Relaxed structures: I4/mmm KAgO(101) on Cm ScAl3N4(010) [wurtzite (11-20)]

2 cells of KAgO(101) on 2 of ScAl3N4(010), with [010] along [101]; the film is strained by +3.5% and +0.1% in the plane and −1.3% along its normal. The learned potential PET-MAD placed the film on the substrate, for up to three pairs of terminations. DFT then relaxed up to 6 Å on each side of the interface, with the rest of the substrate held and the rest of the film rigid, and the same atoms of each slab alone.

The strained slab of I4/mmm KAgO(101) alone (32 Ag, 32 K and 32 O atoms), relaxed in r2SCAN+rVV10:
96
Lattice="0.0003 10.1111 0 -11.1839 0 0 0 0 32" pbc="T T F"
K -1.583 3.821 6.807
K -7.177 8.877 6.807
O -3.229 2.288 7.732
O -8.822 7.343 7.733
Ag -4.438 0.751 8.272
K -9.756 2.191 8.338
Ag -10.03 5.806 8.273
K -4.162 7.248 8.336
Ag -4.45 3.766 8.401
Ag -10.043 8.821 8.402
O -0.111 4.273 8.88
O -5.703 9.329 8.88
O -0.064 0.197 9.119
O -5.654 5.253 9.117
Ag -6.934 0.71 9.646
Ag -1.343 5.765 9.646
Ag -6.931 3.76 9.728
Ag -1.34 8.814 9.729
K -1.652 2.146 9.865
K -7.243 7.202 9.864
O -8.15 2.216 10.362
O -2.559 7.27 10.362
K -9.917 4.041 11.324
K -4.325 9.096 11.323
K -9.888 0.431 11.384
K -4.298 5.485 11.384
O -0.437 2.248 12.314
O -6.029 7.303 12.314
K -7.049 2.248 12.836
K -1.457 7.304 12.836
Ag -1.674 0.749 12.987
Ag -1.685 3.731 12.983
Ag -7.266 5.805 12.987
Ag -7.277 8.787 12.983
O -8.554 0.139 13.667
O -8.544 4.345 13.674
O -2.961 5.195 13.667
O -2.952 9.4 13.674
Ag -4.233 0.749 14.357
Ag -4.236 3.733 14.356
Ag -9.825 5.804 14.357
Ag -9.828 8.789 14.356
K -10.052 2.235 14.507
K -4.459 7.291 14.507
O -5.482 2.24 15.026
O -11.074 7.296 15.026
K -7.247 0.445 16.004
K -7.231 4.039 16.008
K -1.655 5.501 16.004
K -1.638 9.094 16.008
O -8.996 2.244 16.98
O -3.404 7.3 16.98
K -4.429 2.248 17.504
K -10.021 7.304 17.504
Ag -10.238 0.749 17.655
Ag -10.248 3.731 17.651
Ag -4.646 5.805 17.655
Ag -4.656 8.787 17.651
O -5.933 0.139 18.335
O -5.924 4.345 18.342
O -0.341 5.195 18.335
O -0.332 9.4 18.342
Ag -1.613 0.749 19.025
Ag -1.616 3.733 19.024
Ag -7.205 5.804 19.025
Ag -7.208 8.789 19.024
K -7.431 2.235 19.175
K -1.839 7.291 19.175
O -2.862 2.24 19.695
O -8.454 7.296 19.695
K -4.592 4.044 20.632
K -10.184 9.1 20.632
K -4.571 0.451 20.685
K -10.162 5.507 20.685
O -6.332 2.26 21.666
O -0.74 7.316 21.666
K -1.667 2.327 22.148
K -7.259 7.383 22.148
Ag -7.545 0.709 22.3
Ag -1.953 5.765 22.3
Ag -7.547 3.771 22.377
Ag -1.955 8.826 22.377
O -3.235 4.27 22.903
O -8.826 9.325 22.903
O -3.191 0.21 23.13
O -8.782 5.265 23.13
Ag -10.052 0.692 23.595
Ag -4.46 5.748 23.595
K -4.736 2.286 23.698
Ag -10.067 3.737 23.729
K -10.328 7.341 23.698
Ag -4.475 8.793 23.729
O -0.078 2.182 24.254
O -5.669 7.237 24.254
K -1.723 0.657 25.232
K -7.315 5.712 25.232
